Relaxed crystal structures

CoTiO3 (R-3), relaxed in PBE:
{"group": "R-3", "cell": {"a": 5.063, "c": 13.997}, "sites": [["Co", "6c", 0, 0, 0.3524], ["Ti", "6c", 0, 0, 0.1447], ["O", "18f", 0.3154, 0.0149, 0.2465]]}

Ti2O2(BO3) (C2/c), relaxed in PBE:
{"group": "C2/c", "cell": {"a": 12.746, "b": 4.67, "c": 5.59, "beta": 107.83}, "sites": [["Ti", "8f", 0.1526, 0.7578, 0.2904], ["B", "4e", 0, 0.2577, 0.25], ["O", "4e", 0, 0.961, 0.25], ["O", "8f", 0.0866, 0.4085, 0.4135], ["O", "8f", 0.2027, 0.9345, 0.6181]]}

Ti2O2(BO3) (C2/c), relaxed in PBE:
{"group": "C2/c", "cell": {"a": 12.296, "b": 4.634, "c": 5.56, "beta": 92.9}, "sites": [["Ti", "8f", 0.1532, 0.7577, 0.34], ["B", "4e", 0, 0.2711, 0.25], ["O", "4e", 0, 0.9724, 0.25], ["O", "8f", 0.0835, 0.4261, 0.1516], ["O", "8f", 0.218, 0.9938, 0.6162]]}

Ti3O3(BO3) (P63/m), relaxed in PBE:
{"group": "P6_3/m", "cell": {"a": 9.118, "c": 3.029}, "sites": [["Ti", "6h", 0.3578, 0.0328, 0.25], ["B", "2c", "1/3", "2/3", 0.25], ["O", "6h", 0.4438, 0.8418, 0.25], ["O", "6h", 0.3104, 0.2138, 0.25]]}
